Relaxed structures: MgMoO4

In MgMoO4, every O atom was replaced by S or Se. Each began in the structure of MgMoO4, and the atoms and the lattice relaxed within its symmetry.

MgMoO4 (P2/c), relaxed in LDA (VASP):
{"group": "P2/c", "cell": {"a": 4.639, "b": 5.616, "c": 4.843, "beta": 90.03}, "sites": [["Mg", "2e", 0, 0.1739, 0.75], ["Mo", "2f", 0.5, 0.3127, 0.25], ["O", "4g", 0.2412, 0.1198, 0.4021], ["O", "4g", 0.2829, 0.3941, 0.9366]]}

MgMoO4 (P2/c), relaxed in TM (VASP):
{"group": "P2/c", "cell": {"a": 4.688, "b": 5.697, "c": 4.888, "beta": 90.14}, "sites": [["Mg", "2e", 0, 0.1765, 0.75], ["Mo", "2f", 0.5, 0.3087, 0.25], ["O", "4g", 0.2427, 0.1188, 0.4037], ["O", "4g", 0.2815, 0.3935, 0.9395]]}

MgMoO4 (P2/c), relaxed in WC (SIESTA):
{"group": "P2/c", "cell": {"a": 4.708, "b": 5.696, "c": 4.906, "beta": 90.24}, "sites": [["Mg", "2e", 0, 0.1781, 0.75], ["Mo", "2f", 0.5, 0.3136, 0.25], ["O", "4g", 0.2427, 0.1206, 0.0997], ["O", "4g", 0.2845, 0.3956, 0.561]]}

MgMoS4 (P2/c), relaxed in LDA (VASP):
{"group": "P2/c", "cell": {"a": 5.504, "b": 7.166, "c": 5.877, "beta": 90.54}, "sites": [["Mg", "2e", 0, 0.1754, 0.75], ["Mo", "2f", 0.5, 0.3217, 0.25], ["S", "4g", 0.2345, 0.1208, 0.3904], ["S", "4g", 0.2724, 0.4106, 0.9295]]}

MgMoS4 (P2/c), relaxed in TM (VASP):
{"group": "P2/c", "cell": {"a": 5.622, "b": 7.192, "c": 5.936, "beta": 90.3}, "sites": [["Mg", "2e", 0, 0.1762, 0.75], ["Mo", "2f", 0.5, 0.3189, 0.25], ["S", "4g", 0.2388, 0.12, 0.3945], ["S", "4g", 0.2757, 0.4071, 0.9303]]}

MgMoSe4 (P2/c), relaxed in LDA (VASP):
{"group": "P2/c", "cell": {"a": 5.571, "b": 7.677, "c": 6.216, "beta": 91.59}, "sites": [["Mg", "2e", 0, 0.166, 0.75], ["Mo", "2f", 0.5, 0.3324, 0.25], ["Se", "4g", 0.2357, 0.123, 0.3923], ["Se", "4g", 0.2562, 0.4171, 0.9275]]}

MgMoSe4 (P2/c), relaxed in TM (VASP):
{"group": "P2/c", "cell": {"a": 5.794, "b": 7.645, "c": 6.244, "beta": 90.75}, "sites": [["Mg", "2e", 0, 0.1712, 0.75], ["Mo", "2f", 0.5, 0.325, 0.25], ["Se", "4g", 0.2372, 0.1205, 0.3939], ["Se", "4g", 0.2688, 0.4116, 0.9266]]}

MgMoSe4 (P2/c), relaxed in WC (SIESTA):
{"group": "P2/c", "cell": {"a": 5.629, "b": 7.773, "c": 6.287, "beta": 91.5}, "sites": [["Mg", "2e", 0, 0.165, 0.75], ["Mo", "2f", 0.5, 0.3341, 0.25], ["Se", "4g", 0.2434, 0.1224, 0.3963], ["Se", "4g", 0.2526, 0.4184, 0.93]]}
